Relaxed structures from a DFT study of Pt(cyclo[CCHCHCHCH]) adsorbed on Si-terminated PtSi(011) (axes b < a < c)

They can include metastable forms and reference structures, such as a clean host or a free molecule. Learned potentials proposed many of the starting structures, and made any amorphous part.

A slab (C5H4Pt49Si48), relaxed in rev-vdW-DF2 with the first 48 atoms held:
106
Lattice="13.2958 0 0 -5.9615 11.8844 0 0 0 25" pbc="T T F"
Si 6.135 1.099 6
Si 12.101 1.52 6
Si 1.321 4.07 6
Si 7.286 4.491 6
Si -3.494 7.041 6
Si 2.472 7.462 6
Si 4.988 10.012 6
Si -2.342 10.433 6
Pt 3.877 0.831 6.859
Pt 8.06 2.352 6.859
Pt -0.938 3.802 6.859
Pt 3.245 5.323 6.859
Pt 7.544 6.773 6.859
Pt -1.569 8.294 6.859
Pt 2.729 9.744 6.859
Pt 6.912 11.265 6.859
Pt 10.164 0.376 7.21
Pt 1.167 1.826 7.21
Pt 5.35 3.347 7.21
Pt 9.648 4.797 7.21
Pt 0.535 6.318 7.21
Pt 4.834 7.768 7.21
Pt -4.279 9.289 7.21
Pt 0.019 10.739 7.21
Si 7.906 0.108 8.069
Si 10.422 2.658 8.069
Si 3.091 3.079 8.069
Si 5.607 5.629 8.069
Si -1.723 6.051 8.069
Si 0.793 8.601 8.069
Si 6.758 9.022 8.069
Si -4.021 11.572 8.069
Si 4.608 0.151 9.099
Si 7.124 2.701 9.099
Si -0.206 3.122 9.099
Si 2.31 5.672 9.099
Si 8.275 6.093 9.099
Si -2.505 8.643 9.099
Si 3.461 9.065 9.099
Si 5.977 11.615 9.099
Pt 0.567 0.984 9.958
Pt 4.866 2.433 9.958
Pt 9.049 3.955 9.958
Pt 0.051 5.405 9.958
Pt 4.234 6.926 9.958
Pt 8.533 8.376 9.958
Pt -0.58 9.897 9.958
Pt 3.719 11.347 9.958
Pt 2.128 3.431 10.248
Pt 1.568 7.926 10.193
Pt 6.939 0.464 10.287
Pt 11.172 1.972 10.278
Pt 6.368 4.94 10.279
Pt -2.688 6.397 10.268
Pt 5.812 9.376 10.27
Pt -3.272 10.885 10.258
Si -0.72 7.621 11.013
Si 2.842 1.298 11.127
Si 8.938 1.637 11.124
Si 4.137 4.595 11.111
Si 1.697 10.214 11.117
Si 7.786 10.567 11.112
Si -1.976 4.263 11.162
Si 6.522 7.232 11.151
Si -0.462 1.26 12.292
Si 5.54 1.613 12.308
Si 8.074 4.186 12.289
Si 0.723 4.577 12.318
Si 3.231 7.122 12.281
Si 9.139 7.563 12.281
Si -1.616 10.14 12.298
Si 4.351 10.595 12.281
Pt 0.867 6.94 12.752
Pt 5.182 8.423 12.964
Pt -3.959 9.892 13.026
Pt 10.534 1.006 13.069
Pt 1.521 2.389 13.054
Pt 5.773 3.913 13.099
Pt 10.009 5.381 13.132
Pt -1.862 7.856 13.09
Pt 3.56 0.422 13.219
Pt 7.837 1.886 13.211
Pt 3.04 4.767 13.166
Pt 2.372 9.379 13.229
Pt 6.665 10.853 13.188
Pt 0.321 11.295 13.16
Pt -1.227 3.464 13.304
Pt 7.237 6.352 13.266
Si -0.977 5.849 14.146
Si 7.402 8.668 14.107
Si 0.14 8.877 14.138
Si 1.277 0.159 14.186
Si 3.841 2.69 14.174
Si 9.762 3.151 14.204
Si 2.646 11.629 14.153
Si 5.073 5.964 14.293
Pt 3.236 7.277 14.817
C 0.031 6.45 15.622
C 0.262 7.955 15.868
H 1.216 4.677 16.113
C 1.087 5.759 16.163
C 1.662 7.998 16.427
H -0.476 8.374 16.575
C 2.114 6.671 16.651
H 2.052 8.876 16.942
H 2.899 6.394 17.356

A slab (C5H4Pt49Si48), relaxed in rev-vdW-DF2 with the first 48 atoms held:
106
Lattice="13.2958 0 0 -5.9615 11.8844 0 0 0 25" pbc="T T F"
Si 6.135 1.099 6
Si 12.101 1.52 6
Si 1.321 4.07 6
Si 7.286 4.491 6
Si -3.494 7.041 6
Si 2.472 7.462 6
Si 4.988 10.012 6
Si -2.342 10.433 6
Pt 3.877 0.831 6.859
Pt 8.06 2.352 6.859
Pt -0.938 3.802 6.859
Pt 3.245 5.323 6.859
Pt 7.544 6.773 6.859
Pt -1.569 8.294 6.859
Pt 2.729 9.744 6.859
Pt 6.912 11.265 6.859
Pt 10.164 0.376 7.21
Pt 1.167 1.826 7.21
Pt 5.35 3.347 7.21
Pt 9.648 4.797 7.21
Pt 0.535 6.318 7.21
Pt 4.834 7.768 7.21
Pt -4.279 9.289 7.21
Pt 0.019 10.739 7.21
Si 7.906 0.108 8.069
Si 10.422 2.658 8.069
Si 3.091 3.079 8.069
Si 5.607 5.629 8.069
Si -1.723 6.051 8.069
Si 0.793 8.601 8.069
Si 6.758 9.022 8.069
Si -4.021 11.572 8.069
Si 4.608 0.151 9.099
Si 7.124 2.701 9.099
Si -0.206 3.122 9.099
Si 2.31 5.672 9.099
Si 8.275 6.093 9.099
Si -2.505 8.643 9.099
Si 3.461 9.065 9.099
Si 5.977 11.615 9.099
Pt 0.567 0.984 9.958
Pt 4.866 2.433 9.958
Pt 9.049 3.955 9.958
Pt 0.051 5.405 9.958
Pt 4.234 6.926 9.958
Pt 8.533 8.376 9.958
Pt -0.58 9.897 9.958
Pt 3.719 11.347 9.958
Pt 6.94 0.459 10.242
Pt 6.349 4.943 10.223
Pt 11.189 1.966 10.292
Pt 2.139 3.434 10.27
Pt -2.669 6.41 10.262
Pt 1.547 7.913 10.262
Pt 5.795 9.388 10.277
Pt -3.275 10.884 10.268
Si 2.844 1.294 11.137
Si 8.948 1.623 11.074
Si -1.947 4.269 11.14
Si 4.102 4.637 11.106
Si 6.517 7.247 11.1
Si -0.683 7.586 11.123
Si 1.696 10.213 11.124
Si 7.787 10.563 11.127
Si 8.091 4.203 12.245
Si -0.482 1.256 12.305
Si 5.512 1.65 12.29
Si 0.704 4.625 12.307
Si 3.228 7.159 12.306
Si 9.216 7.633 12.274
Si -1.594 10.161 12.296
Si 4.374 10.578 12.309
Pt 5.793 3.996 12.846
Pt 10.03 5.421 13.026
Pt 0.387 11.342 13.027
Pt 7.843 1.874 13.111
Pt 1.505 2.438 13.07
Pt 0.9 6.935 13.054
Pt 5.195 8.369 13.098
Pt -3.906 9.943 13.051
Pt 10.509 0.996 13.161
Pt 3.024 4.864 13.224
Pt 7.277 6.418 13.171
Pt -1.8 7.865 13.197
Pt 2.424 9.335 13.207
Pt 6.664 10.835 13.202
Pt 3.573 0.467 13.255
Pt -1.267 3.437 13.281
Si 5.018 6.083 14.116
Si 2.656 11.616 14.143
Si 1.265 0.184 14.177
Si 3.74 2.718 14.239
Si 9.706 3.182 14.178
Si -1.001 5.722 14.159
Si 7.499 8.694 14.158
Si 0.141 9.097 14.184
Pt 4.998 4.193 15.501
C 8.634 3.603 15.656
H 7.379 1.776 15.957
H 9.153 5.764 16.02
C 7.537 2.844 16.105
C 8.46 4.939 16.18
C 6.63 3.699 16.864
C 7.287 5.001 16.916
H 6.934 5.855 17.491
H 6.074 3.303 17.723

A slab (C5H4Pt49Si48), relaxed in rev-vdW-DF2 with the first 48 atoms held:
106
Lattice="13.2958 0 0 -5.9615 11.8844 0 0 0 25" pbc="T T F"
Si 6.135 1.099 6
Si 12.101 1.52 6
Si 1.321 4.07 6
Si 7.286 4.491 6
Si -3.494 7.041 6
Si 2.472 7.462 6
Si 4.988 10.012 6
Si -2.342 10.433 6
Pt 3.877 0.831 6.859
Pt 8.06 2.352 6.859
Pt -0.938 3.802 6.859
Pt 3.245 5.323 6.859
Pt 7.544 6.773 6.859
Pt -1.569 8.294 6.859
Pt 2.729 9.744 6.859
Pt 6.912 11.265 6.859
Pt 10.164 0.376 7.21
Pt 1.167 1.826 7.21
Pt 5.35 3.347 7.21
Pt 9.648 4.797 7.21
Pt 0.535 6.318 7.21
Pt 4.834 7.768 7.21
Pt -4.279 9.289 7.21
Pt 0.019 10.739 7.21
Si 7.906 0.108 8.069
Si 10.422 2.658 8.069
Si 3.091 3.079 8.069
Si 5.607 5.629 8.069
Si -1.723 6.051 8.069
Si 0.793 8.601 8.069
Si 6.758 9.022 8.069
Si -4.021 11.572 8.069
Si 4.608 0.151 9.099
Si 7.124 2.701 9.099
Si -0.206 3.122 9.099
Si 2.31 5.672 9.099
Si 8.275 6.093 9.099
Si -2.505 8.643 9.099
Si 3.461 9.065 9.099
Si 5.977 11.615 9.099
Pt 0.567 0.984 9.958
Pt 4.866 2.433 9.958
Pt 9.049 3.955 9.958
Pt 0.051 5.405 9.958
Pt 4.234 6.926 9.958
Pt 8.533 8.376 9.958
Pt -0.58 9.897 9.958
Pt 3.719 11.347 9.958
Pt 6.927 0.428 10.22
Pt 11.208 1.972 10.262
Pt 2.133 3.437 10.282
Pt 6.347 4.957 10.257
Pt -2.681 6.399 10.303
Pt 1.55 7.92 10.272
Pt 5.799 9.381 10.256
Pt -3.267 10.884 10.257
Si 8.935 1.647 10.961
Si 2.837 1.298 11.15
Si 4.097 4.634 11.127
Si 6.524 7.248 11.129
Si -0.683 7.584 11.129
Si 7.798 10.545 11.11
Si -1.961 4.268 11.153
Si 1.695 10.203 11.17
Si -0.407 1.236 12.279
Si 5.502 1.621 12.266
Si 8.06 4.202 12.25
Si 0.706 4.632 12.282
Si 3.234 7.188 12.305
Si 9.238 7.55 12.296
Si -1.557 10.128 12.314
Si 4.419 10.528 12.29
Pt 5.728 4.031 12.91
Pt 10.573 0.958 12.966
Pt 7.856 1.876 12.985
Pt -3.894 9.869 13.015
Pt 1.518 2.453 13.123
Pt 0.923 6.941 13.058
Pt 5.24 8.354 13.066
Pt 0.437 11.313 13.093
Pt 3.553 0.403 13.22
Pt 2.993 4.894 13.244
Pt 9.984 5.314 13.2
Pt 7.293 6.398 13.219
Pt -1.788 7.81 13.22
Pt 6.72 10.811 13.2
Pt -1.223 3.43 13.26
Pt 2.487 9.364 13.293
Si 9.779 2.983 14.15
Si 4.987 6.079 14.117
Si 2.725 11.735 14.127
Si 1.307 0.165 14.156
Si -0.962 5.695 14.201
Si 7.527 8.674 14.189
Si 0.17 9.074 14.186
Si 3.652 2.811 14.321
Pt 5.677 1.849 14.779
C 8.64 2.239 15.476
C 8.773 0.78 15.902
C 7.42 2.719 16.05
H 7.152 3.775 16.098
H 9.748 0.488 16.32
C 7.61 0.526 16.763
C 6.82 1.662 16.858
H 1.452 11.459 17.255
H 5.977 1.79 17.536

A slab (C5H4Pt49Si48), relaxed in rev-vdW-DF2 with the first 48 atoms held:
106
Lattice="13.2958 0 0 -5.9615 11.8844 0 0 0 25" pbc="T T F"
Si 6.135 1.099 6
Si 12.101 1.52 6
Si 1.321 4.07 6
Si 7.286 4.491 6
Si -3.494 7.041 6
Si 2.472 7.462 6
Si 4.988 10.012 6
Si -2.342 10.433 6
Pt 3.877 0.831 6.859
Pt 8.06 2.352 6.859
Pt -0.938 3.802 6.859
Pt 3.245 5.323 6.859
Pt 7.544 6.773 6.859
Pt -1.569 8.294 6.859
Pt 2.729 9.744 6.859
Pt 6.912 11.265 6.859
Pt 10.164 0.376 7.21
Pt 1.167 1.826 7.21
Pt 5.35 3.347 7.21
Pt 9.648 4.797 7.21
Pt 0.535 6.318 7.21
Pt 4.834 7.768 7.21
Pt -4.279 9.289 7.21
Pt 0.019 10.739 7.21
Si 7.906 0.108 8.069
Si 10.422 2.658 8.069
Si 3.091 3.079 8.069
Si 5.607 5.629 8.069
Si -1.723 6.051 8.069
Si 0.793 8.601 8.069
Si 6.758 9.022 8.069
Si -4.021 11.572 8.069
Si 4.608 0.151 9.099
Si 7.124 2.701 9.099
Si -0.206 3.122 9.099
Si 2.31 5.672 9.099
Si 8.275 6.093 9.099
Si -2.505 8.643 9.099
Si 3.461 9.065 9.099
Si 5.977 11.615 9.099
Pt 0.567 0.984 9.958
Pt 4.866 2.433 9.958
Pt 9.049 3.955 9.958
Pt 0.051 5.405 9.958
Pt 4.234 6.926 9.958
Pt 8.533 8.376 9.958
Pt -0.58 9.897 9.958
Pt 3.719 11.347 9.958
Pt 6.336 4.932 10.239
Pt -2.658 6.409 10.242
Pt 6.96 0.472 10.27
Pt 11.187 1.958 10.292
Pt 2.131 3.442 10.265
Pt 1.549 7.901 10.253
Pt 5.788 9.431 10.271
Pt -3.288 10.874 10.295
Si 6.498 7.275 10.986
Si 2.829 1.299 11.132
Si 8.965 1.609 11.129
Si -1.932 4.257 11.127
Si -0.681 7.587 11.114
Si 1.701 10.205 11.114
Si 4.097 4.622 11.153
Si 7.792 10.551 11.176
Si 8.059 4.124 12.221
Si 9.188 7.593 12.247
Si -0.486 1.215 12.331
Si 5.492 1.603 12.278
Si 0.737 4.604 12.324
Si 3.249 7.156 12.321
Si -1.636 10.13 12.303
Si 4.391 10.592 12.325
Pt 10.05 5.401 12.928
Pt 7.24 6.272 12.925
Pt 5.679 3.896 13
Pt 0.917 6.921 13.046
Pt 5.214 8.37 13.021
Pt 0.374 11.331 13.024
Pt 1.515 2.43 13.058
Pt 3.527 0.386 13.21
Pt 10.491 0.991 13.176
Pt 7.818 1.888 13.194
Pt -1.793 7.846 13.195
Pt 2.424 9.34 13.192
Pt -3.955 9.798 13.198
Pt -1.27 3.41 13.281
Pt 3.06 4.906 13.301
Pt 6.71 10.806 13.274
Si -1 5.698 14.107
Si 1.275 0.166 14.182
Si 3.798 2.698 14.156
Si 9.683 3.266 14.197
Si 5.149 6.165 14.237
Si 7.375 8.428 14.244
Si 0.142 9.09 14.159
Si 2.631 11.614 14.171
Pt 7.168 6.354 15.565
C 8.952 4.123 15.721
H 6.909 3.198 15.901
C 7.614 3.963 16.224
H -2.826 5.695 16.251
C 9.486 5.257 16.415
C 7.361 4.92 17.262
C 8.537 5.747 17.36
H 6.518 4.908 17.948
H 8.726 6.512 18.109

A slab (C5H4Pt49Si48), relaxed in rev-vdW-DF2 with the first 48 atoms held:
106
Lattice="13.2958 0 0 -5.9615 11.8844 0 0 0 25" pbc="T T F"
Si 6.135 1.099 6
Si 12.101 1.52 6
Si 1.321 4.07 6
Si 7.286 4.491 6
Si -3.494 7.041 6
Si 2.472 7.462 6
Si 4.988 10.012 6
Si -2.342 10.433 6
Pt 3.877 0.831 6.859
Pt 8.06 2.352 6.859
Pt -0.938 3.802 6.859
Pt 3.245 5.323 6.859
Pt 7.544 6.773 6.859
Pt -1.569 8.294 6.859
Pt 2.729 9.744 6.859
Pt 6.912 11.265 6.859
Pt 10.164 0.376 7.21
Pt 1.167 1.826 7.21
Pt 5.35 3.347 7.21
Pt 9.648 4.797 7.21
Pt 0.535 6.318 7.21
Pt 4.834 7.768 7.21
Pt -4.279 9.289 7.21
Pt 0.019 10.739 7.21
Si 7.906 0.108 8.069
Si 10.422 2.658 8.069
Si 3.091 3.079 8.069
Si 5.607 5.629 8.069
Si -1.723 6.051 8.069
Si 0.793 8.601 8.069
Si 6.758 9.022 8.069
Si -4.021 11.572 8.069
Si 4.608 0.151 9.099
Si 7.124 2.701 9.099
Si -0.206 3.122 9.099
Si 2.31 5.672 9.099
Si 8.275 6.093 9.099
Si -2.505 8.643 9.099
Si 3.461 9.065 9.099
Si 5.977 11.615 9.099
Pt 0.567 0.984 9.958
Pt 4.866 2.433 9.958
Pt 9.049 3.955 9.958
Pt 0.051 5.405 9.958
Pt 4.234 6.926 9.958
Pt 8.533 8.376 9.958
Pt -0.58 9.897 9.958
Pt 3.719 11.347 9.958
Pt 6.963 0.501 10.209
Pt 6.351 4.943 10.25
Pt 11.175 1.955 10.295
Pt 2.134 3.456 10.282
Pt -2.67 6.411 10.276
Pt 1.54 7.89 10.268
Pt 5.806 9.381 10.257
Pt -3.276 10.874 10.254
Si 1.763 10.191 11.01
Si 2.807 1.31 11.117
Si 8.95 1.649 11.128
Si -1.958 4.267 11.133
Si 4.117 4.619 11.139
Si 6.521 7.239 11.116
Si 7.783 10.551 11.125
Si -0.685 7.565 11.162
Si 5.491 1.643 12.246
Si -0.452 1.232 12.329
Si 8.086 4.21 12.278
Si 0.74 4.614 12.315
Si 3.243 7.103 12.304
Si 9.228 7.57 12.294
Si -1.645 10.088 12.296
Si 4.403 10.553 12.298
Pt 0.394 11.283 12.722
Pt 5.748 3.956 12.971
Pt 5.22 8.352 13.03
Pt -3.948 9.851 13.043
Pt 1.543 2.43 13.108
Pt 10.056 5.413 13.067
Pt 0.913 6.898 13.122
Pt 2.468 9.311 13.112
Pt 3.494 0.369 13.154
Pt 10.499 0.922 13.193
Pt 7.833 1.909 13.197
Pt -1.234 3.388 13.219
Pt 7.267 6.361 13.192
Pt 6.688 10.817 13.221
Pt 3.066 4.841 13.274
Pt -1.747 7.862 13.3
Si 0.234 9.199 14.11
Si 2.471 11.566 14.144
Si 1.276 0.184 14.176
Si 3.912 2.659 14.244
Si 9.772 3.15 14.168
Si -0.975 5.673 14.202
Si 5.003 6.087 14.157
Si 7.462 8.642 14.178
Pt 5.649 1.107 14.862
C 1.334 11.376 15.651
C 0.596 10.045 15.865
H 1.305 9.302 16.291
C 6.791 0.424 16.611
C -0.436 10.382 16.883
H 7.323 1.309 16.965
H -1.179 9.672 17.244
C -0.272 11.662 17.327
H 5.097 0.268 18.098
